Relaxed structures: Pm-3m ZrIr3(100) on Pm-3m LaAlO3(100)

4 cells of ZrIr3(100) on 4 of LaAlO3(100), with [001] along [010]; the film is strained by −4.3% and −4.3% in the plane and +3.5% along its normal. The learned potential PET-MAD placed the film on the substrate, for up to three pairs of terminations. DFT then relaxed up to 6 Å on each side of the interface, with the rest of the substrate held and the rest of the film rigid, and the same atoms of each slab alone.

The interface (20 Al, 36 Ir, 20 La, 60 O and 12 Zr atoms), relaxed in r2SCAN+rVV10:
148
Lattice="7.5497 0 0 0 7.5497 0 0 0 43.2" pbc="T T F"
O 0.111 2.016 6.721
O 3.663 2.019 6.719
O 0.109 5.532 6.721
O 3.662 5.53 6.72
O 5.662 7.549 6.732
Al 5.663 1.917 6.774
O 5.663 3.774 6.821
Al 5.663 5.633 6.775
Al 1.887 1.713 6.88
Al 1.886 5.838 6.881
O 1.888 0 7.01
La 3.849 0.001 8.601
La 7.475 0.002 8.601
O 5.661 1.831 8.617
O 1.887 2.134 8.624
La 3.841 3.777 8.595
La 7.483 3.776 8.596
O 1.887 5.41 8.623
O 5.661 5.715 8.617
O 1.886 7.548 10.39
Al 1.888 1.913 10.507
O 3.782 1.868 10.505
Al 5.662 1.879 10.526
O 7.543 1.874 10.505
O 5.661 3.774 10.475
Al 1.888 5.634 10.507
O 3.781 5.678 10.504
Al 5.662 5.668 10.525
O 7.543 5.672 10.505
O 5.666 7.549 10.535
O 1.892 3.774 10.641
La 0 0 12.388
La 3.775 0 12.388
O 1.887 1.887 12.388
O 5.662 1.887 12.388
La 0 3.775 12.388
La 3.775 3.775 12.388
O 1.887 5.662 12.388
O 5.662 5.662 12.388
O 1.887 0 14.275
O 5.662 0 14.275
O 0 1.887 14.275
Al 1.887 1.887 14.275
O 3.775 1.887 14.275
Al 5.662 1.887 14.275
O 1.887 3.775 14.275
O 5.662 3.775 14.275
O 0 5.662 14.275
Al 1.887 5.662 14.275
O 3.775 5.662 14.275
Al 5.662 5.662 14.275
La 0 0 16.163
La 3.775 0 16.163
O 1.887 1.887 16.163
O 5.662 1.887 16.163
La 0 3.775 16.163
La 3.775 3.775 16.163
O 1.887 5.662 16.163
O 5.662 5.662 16.163
O 1.887 0 18.05
O 5.662 0 18.05
O 0 1.887 18.05
Al 1.887 1.887 18.05
O 3.775 1.887 18.05
Al 5.662 1.887 18.05
O 1.887 3.775 18.05
O 5.662 3.775 18.05
O 0 5.662 18.05
Al 1.887 5.662 18.05
O 3.775 5.662 18.05
Al 5.662 5.662 18.05
La 3.784 0 19.936
La 7.541 0 19.936
O 5.662 1.866 19.946
O 1.887 1.951 19.941
La 0.003 3.775 19.935
La 3.772 3.775 19.935
O 1.887 5.599 19.941
O 5.662 5.684 19.946
O 1.888 0 21.666
Al 1.888 1.864 21.831
O 3.78 1.899 21.828
Al 5.662 1.899 21.847
O 7.545 1.899 21.828
O 5.662 3.775 21.81
Al 1.887 5.686 21.831
O 3.78 5.652 21.828
Al 5.662 5.652 21.847
O 7.545 5.652 21.828
O 5.662 0 21.874
O 1.888 3.775 21.913
La 0.035 0 23.652
La 3.741 0 23.652
La 0.053 3.775 23.659
La 3.723 3.775 23.658
O 1.887 1.678 23.769
O 1.887 5.873 23.769
O 5.662 1.956 23.854
O 5.662 5.594 23.854
O 1.888 3.775 25.346
Zr 5.663 1.939 26.037
Zr 5.663 5.612 26.037
Zr 1.888 1.769 26.242
Zr 1.888 5.781 26.244
Ir 3.9 0.001 26.583
Ir 7.425 0.001 26.583
Ir 3.781 3.776 26.601
Ir 7.544 3.776 26.601
Ir 1.888 0.001 28.44
Ir 5.663 3.776 28.406
Ir 0 1.891 28.512
Ir 3.775 1.891 28.512
Ir 1.888 3.776 28.542
Ir 0 5.66 28.512
Ir 3.776 5.66 28.512
Ir 5.663 0.001 28.565
Ir 3.781 0.001 30.617
Ir 7.544 0.001 30.617
Zr 1.888 1.875 30.56
Zr 5.663 1.906 30.556
Ir 0.006 3.776 30.609
Ir 3.77 3.776 30.609
Zr 5.663 5.645 30.556
Zr 1.888 5.676 30.56
Ir 1.888 0.001 32.642
Ir 5.663 0.001 32.642
Ir 0 1.889 32.642
Ir 3.775 1.889 32.642
Ir 1.888 3.776 32.642
Ir 5.663 3.776 32.642
Ir 0 5.663 32.642
Ir 3.775 5.663 32.642
Ir 0 0.002 34.688
Ir 3.775 0.002 34.688
Zr 1.888 1.89 34.66
Zr 5.663 1.89 34.66
Ir 0 3.776 34.688
Ir 3.775 3.776 34.688
Zr 1.888 5.664 34.66
Zr 5.663 5.664 34.66
Ir 1.889 0.001 36.652
Ir 5.664 0.001 36.652
Ir 0.001 1.887 36.654
Ir 3.775 1.887 36.654
Ir 1.889 3.775 36.652
Ir 5.664 3.775 36.652
Ir 0.001 5.662 36.654
Ir 3.775 5.662 36.654

The strained slab of Pm-3m ZrIr3(100) alone (36 Ir and 12 Zr atoms), relaxed in r2SCAN+rVV10:
48
Lattice="7.5497 0 0 0 7.5497 0 0 0 24" pbc="T T F"
Zr 1.891 1.897 6.781
Zr 5.665 1.897 6.781
Zr 1.891 5.672 6.781
Zr 5.665 5.672 6.781
Ir 0 0.003 6.987
Ir 3.775 0.003 6.987
Ir 0 3.777 6.987
Ir 3.775 3.777 6.987
Ir 1.889 0.007 8.964
Ir 5.664 0.007 8.964
Ir 0.002 1.894 8.964
Ir 3.776 1.894 8.964
Ir 1.889 3.782 8.964
Ir 5.664 3.782 8.964
Ir 0.002 5.668 8.964
Ir 3.776 5.668 8.964
Ir 0.002 0.007 11.04
Ir 3.777 0.007 11.04
Zr 1.889 1.894 10.998
Zr 5.664 1.894 10.998
Ir 0.002 3.782 11.04
Ir 3.777 3.782 11.04
Zr 1.889 5.669 10.998
Zr 5.664 5.669 10.998
Ir 1.889 0.007 13.077
Ir 5.664 0.007 13.077
Ir 0.002 1.895 13.076
Ir 3.776 1.895 13.076
Ir 1.889 3.782 13.077
Ir 5.664 3.782 13.077
Ir 0.002 5.669 13.076
Ir 3.776 5.669 13.076
Ir 0.001 0.007 15.122
Ir 3.776 0.007 15.122
Zr 1.89 1.895 15.095
Zr 5.664 1.895 15.095
Ir 0.001 3.782 15.122
Ir 3.776 3.782 15.122
Zr 1.89 5.67 15.095
Zr 5.664 5.67 15.095
Ir 1.89 0.006 17.087
Ir 5.665 0.006 17.087
Ir 0.002 1.893 17.088
Ir 3.777 1.893 17.088
Ir 1.89 3.781 17.087
Ir 5.665 3.781 17.087
Ir 0.002 5.668 17.088
Ir 3.777 5.668 17.088

The interface (20 Al, 36 Ir, 20 La, 60 O and 12 Zr atoms), relaxed in r2SCAN+rVV10:
148
Lattice="7.5497 0 0 0 7.5497 0 0 0 44.8" pbc="T T F"
O 5.663 3.775 7.074
O 1.887 1.883 8.38
La 3.934 3.773 8.368
La 7.397 3.777 8.366
O 1.878 5.673 8.38
O 5.656 1.515 8.528
O 5.662 6.032 8.53
La 3.807 -0.001 8.648
La 7.521 7.549 8.648
O 5.663 3.773 10.159
O 1.889 0 10.346
Al 1.887 1.929 10.311
Al 1.886 5.62 10.311
O 0 1.873 10.361
O 3.774 1.874 10.364
Al 5.662 1.863 10.39
O 1.887 3.775 10.445
O 0 5.674 10.365
O 3.774 5.673 10.361
Al 5.662 5.685 10.39
O 5.662 7.548 10.652
La 0.033 0.003 12.283
La 3.739 0.002 12.282
O 1.886 1.855 12.259
O 5.664 2.01 12.261
La 0.015 3.777 12.252
La 3.756 3.777 12.251
O 5.661 5.537 12.261
O 1.888 5.694 12.26
O 1.887 0 14.148
O 5.662 0 14.148
O 0 1.887 14.148
Al 1.887 1.887 14.148
O 3.775 1.887 14.148
Al 5.662 1.887 14.148
O 1.887 3.775 14.148
O 5.662 3.775 14.148
O 0 5.662 14.148
Al 1.887 5.662 14.148
O 3.775 5.662 14.148
Al 5.662 5.662 14.148
La 0 0 16.036
La 3.775 0 16.036
O 1.887 1.887 16.036
O 5.662 1.887 16.036
La 0 3.775 16.036
La 3.775 3.775 16.036
O 1.887 5.662 16.036
O 5.662 5.662 16.036
O 1.887 0 17.923
O 5.662 0 17.923
O 0 1.887 17.923
Al 1.887 1.887 17.923
O 3.775 1.887 17.923
Al 5.662 1.887 17.923
O 1.887 3.775 17.923
O 5.662 3.775 17.923
O 0 5.662 17.923
Al 1.887 5.662 17.923
O 3.775 5.662 17.923
Al 5.662 5.662 17.923
La 0 0 19.81
La 3.775 0 19.81
O 1.887 1.887 19.81
O 5.662 1.887 19.81
La 0 3.775 19.81
La 3.775 3.775 19.81
O 1.887 5.662 19.81
O 5.662 5.662 19.81
O 5.663 3.774 21.626
O 1.888 0 21.658
Al 1.887 1.876 21.683
O 3.783 1.886 21.7
Al 5.662 1.909 21.705
O 7.541 1.886 21.7
O 1.887 3.775 21.711
Al 5.662 5.639 21.705
Al 1.887 5.673 21.683
O 3.783 5.663 21.7
O 7.542 5.664 21.7
O 5.662 7.549 21.822
O 1.887 1.857 23.548
O 1.887 5.692 23.549
La 0.019 0 23.626
La 3.757 0 23.626
O 5.662 2.092 23.639
La 0.028 3.775 23.591
La 3.748 3.775 23.591
O 5.662 5.457 23.64
O 5.662 0 25.33
O 1.888 0 25.387
O 0.02 1.867 25.406
Al 1.888 1.882 25.388
O 3.756 1.868 25.406
O 1.887 3.775 25.362
O 0.02 5.68 25.406
Al 1.888 5.667 25.388
O 3.756 5.68 25.406
Al 5.663 1.867 25.474
Al 5.663 5.683 25.474
Ir 5.663 3.771 27.512
Zr 3.791 1.913 27.629
Zr 7.535 1.911 27.629
Ir 1.887 3.771 27.573
Zr 3.791 5.63 27.628
Zr 7.534 5.631 27.629
Ir 1.888 7.546 27.569
Ir 5.662 7.546 27.592
Ir 1.888 1.882 29.658
Ir 5.663 1.883 29.665
Ir 0 3.771 29.671
Ir 3.776 3.771 29.671
Ir 1.888 5.661 29.658
Ir 5.663 5.66 29.665
Ir 0.005 7.546 29.661
Ir 3.771 7.546 29.661
Zr 0.001 1.883 31.705
Zr 3.775 1.883 31.705
Ir 1.888 3.772 31.74
Ir 5.663 3.772 31.739
Zr 0.001 5.66 31.705
Zr 3.775 5.66 31.705
Ir 1.888 7.546 31.739
Ir 5.663 7.546 31.741
Ir 1.888 1.884 33.779
Ir 5.663 1.884 33.779
Ir 0.001 3.771 33.78
Ir 3.776 3.771 33.78
Ir 1.888 5.659 33.779
Ir 5.663 5.659 33.779
Ir 0.001 7.546 33.78
Ir 3.776 7.546 33.78
Zr 0.001 1.885 35.797
Zr 3.776 1.885 35.797
Ir 1.888 3.772 35.825
Ir 5.663 3.772 35.825
Zr 0.001 5.66 35.797
Zr 3.776 5.66 35.797
Ir 1.888 7.547 35.825
Ir 5.663 7.547 35.825
Ir 1.888 1.883 37.791
Ir 5.663 1.883 37.791
Ir 0.002 3.771 37.789
Ir 3.776 3.771 37.789
Ir 1.888 5.657 37.791
Ir 5.663 5.657 37.791
Ir 0.002 7.546 37.789
Ir 3.776 7.546 37.789

The interface (20 Al, 36 Ir, 20 La, 60 O and 12 Zr atoms), relaxed in r2SCAN+rVV10:
148
Lattice="7.5497 0 0 0 7.5497 0 0 0 44.8" pbc="T T F"
O 5.663 3.775 7.084
O 1.887 1.883 8.39
La 3.934 3.773 8.378
La 7.397 3.777 8.376
O 1.878 5.673 8.391
O 5.656 1.515 8.539
O 5.662 6.032 8.54
La 3.807 -0.001 8.658
La 7.521 7.549 8.658
O 5.663 3.773 10.169
Al 1.887 1.929 10.321
Al 1.886 5.62 10.322
O 1.889 0 10.356
O 0 1.873 10.371
O 3.774 1.874 10.374
Al 5.662 1.863 10.4
O 0 5.674 10.376
O 3.774 5.673 10.371
Al 5.662 5.685 10.4
O 1.887 3.775 10.456
O 5.662 7.548 10.662
La 0.033 0.003 12.293
La 3.739 0.002 12.293
O 1.886 1.855 12.27
O 5.664 2.01 12.272
La 0.015 3.777 12.263
La 3.756 3.777 12.261
O 5.661 5.537 12.271
O 1.888 5.694 12.27
O 1.887 0 14.158
O 5.662 0 14.158
O 0 1.887 14.158
Al 1.887 1.887 14.158
O 3.775 1.887 14.158
Al 5.662 1.887 14.158
O 1.887 3.775 14.158
O 5.662 3.775 14.158
O 0 5.662 14.158
Al 1.887 5.662 14.158
O 3.775 5.662 14.158
Al 5.662 5.662 14.158
La 0 0 16.046
La 3.775 0 16.046
O 1.887 1.887 16.046
O 5.662 1.887 16.046
La 0 3.775 16.046
La 3.775 3.775 16.046
O 1.887 5.662 16.046
O 5.662 5.662 16.046
O 1.887 0 17.933
O 5.662 0 17.933
O 0 1.887 17.933
Al 1.887 1.887 17.933
O 3.775 1.887 17.933
Al 5.662 1.887 17.933
O 1.887 3.775 17.933
O 5.662 3.775 17.933
O 0 5.662 17.933
Al 1.887 5.662 17.933
O 3.775 5.662 17.933
Al 5.662 5.662 17.933
La 0 0 19.821
La 3.775 0 19.821
O 1.887 1.887 19.821
O 5.662 1.887 19.821
La 0 3.775 19.821
La 3.775 3.775 19.821
O 1.887 5.662 19.821
O 5.662 5.662 19.821
O 5.569 3.775 21.637
O 1.801 0.001 21.683
O 3.783 1.798 21.731
Al 1.881 1.881 21.699
Al 5.67 1.913 21.723
O 7.544 1.973 21.691
O 1.964 3.776 21.711
Al 5.665 5.639 21.723
O 7.545 5.58 21.722
Al 1.889 5.671 21.698
O 3.785 5.756 21.699
O 5.748 0.001 21.831
La 0.027 0.009 23.634
O 1.859 1.875 23.577
La 0.036 3.78 23.613
La 3.741 3.778 23.58
O 1.924 5.679 23.574
La 3.75 7.547 23.611
O 5.712 2.099 23.671
O 5.653 5.449 23.668
O 3.795 2.047 25.343
O 0.01 5.782 25.346
O 5.524 7.544 25.32
O 2.024 0.004 25.38
O 7.547 1.759 25.443
Al 1.893 1.896 25.444
O 1.747 3.776 25.409
O 3.794 5.485 25.439
Al 1.9 5.652 25.44
Al 5.654 1.787 25.524
Al 5.656 5.745 25.525
Ir 6.141 3.798 27.387
Ir 3.764 2.441 27.527
Ir 7.503 6.183 27.548
Ir 2.393 0.007 27.556
Ir 7.483 1.468 27.674
Ir 1.408 3.763 27.667
Ir 3.736 5.207 27.671
Ir 5.172 7.541 27.706
Zr 1.821 1.611 29.627
Zr 5.365 1.866 29.636
Zr 5.598 5.385 29.622
Zr 1.602 5.654 29.619
Ir 7.47 3.513 29.782
Ir 3.469 3.697 29.83
Ir 3.667 7.289 29.838
Ir 7.237 7.476 29.822
Ir 3.583 1.705 31.798
Ir 7.35 1.761 31.821
Ir 1.698 3.631 31.831
Ir 5.44 3.627 31.79
Ir 3.584 5.532 31.831
Ir 7.364 5.484 31.791
Ir 1.659 7.404 31.796
Ir 5.491 7.394 31.836
Zr 1.69 1.739 33.864
Zr 5.465 1.739 33.864
Ir 3.577 3.626 33.89
Ir 7.352 3.626 33.89
Zr 1.69 5.514 33.864
Zr 5.465 5.514 33.864
Ir 3.577 7.401 33.89
Ir 7.352 7.401 33.89
Ir 3.579 1.738 35.916
Ir 7.354 1.738 35.916
Ir 1.693 3.624 35.917
Ir 5.468 3.624 35.917
Ir 3.579 5.513 35.916
Ir 7.354 5.513 35.916
Ir 1.693 7.399 35.917
Ir 5.468 7.399 35.917
Ir 3.58 3.623 37.897
Ir 7.355 3.623 37.897
Ir 3.58 7.398 37.897
Ir 7.355 7.398 37.897
Zr 1.694 1.738 38.013
Zr 5.469 1.738 38.013
Zr 1.694 5.513 38.013
Zr 5.469 5.513 38.013

The strained slab of Pm-3m ZrIr3(100) alone (36 Ir and 12 Zr atoms), relaxed in r2SCAN+rVV10:
48
Lattice="7.5497 0 0 0 7.5497 0 0 0 24" pbc="T T F"
Ir 1.887 0 6.819
Ir 5.662 0 6.819
Ir 0 1.887 6.819
Ir 3.775 1.887 6.819
Ir 1.887 3.775 6.819
Ir 5.662 3.775 6.819
Ir 0 5.662 6.819
Ir 3.775 5.662 6.819
Zr 1.887 1.887 8.849
Zr 5.662 1.887 8.849
Zr 1.887 5.662 8.849
Zr 5.662 5.662 8.849
Ir 0 0 8.86
Ir 3.775 0 8.86
Ir 0 3.775 8.86
Ir 3.775 3.775 8.86
Ir 1.887 0 10.898
Ir 5.662 0 10.898
Ir 0 1.887 10.897
Ir 3.775 1.887 10.897
Ir 1.887 3.775 10.898
Ir 5.662 3.775 10.898
Ir 0 5.662 10.897
Ir 3.775 5.662 10.897
Zr 1.887 1.888 12.939
Zr 5.662 1.888 12.939
Zr 1.887 5.663 12.939
Zr 5.662 5.663 12.939
Ir 0 0 12.965
Ir 3.775 0 12.965
Ir 0 3.775 12.965
Ir 3.775 3.775 12.965
Ir 0.001 1.887 14.992
Ir 3.776 1.887 14.992
Ir 1.89 3.773 14.992
Ir 5.665 3.773 14.992
Ir 0.001 5.662 14.992
Ir 3.776 5.662 14.992
Ir 1.89 7.548 14.992
Ir 5.665 7.548 14.992
Ir 0.003 3.772 16.972
Ir 3.777 3.772 16.972
Ir 0.003 7.547 16.972
Ir 3.777 7.547 16.972
Zr 1.891 1.887 17.088
Zr 5.666 1.887 17.088
Zr 1.891 5.662 17.088
Zr 5.666 5.662 17.088
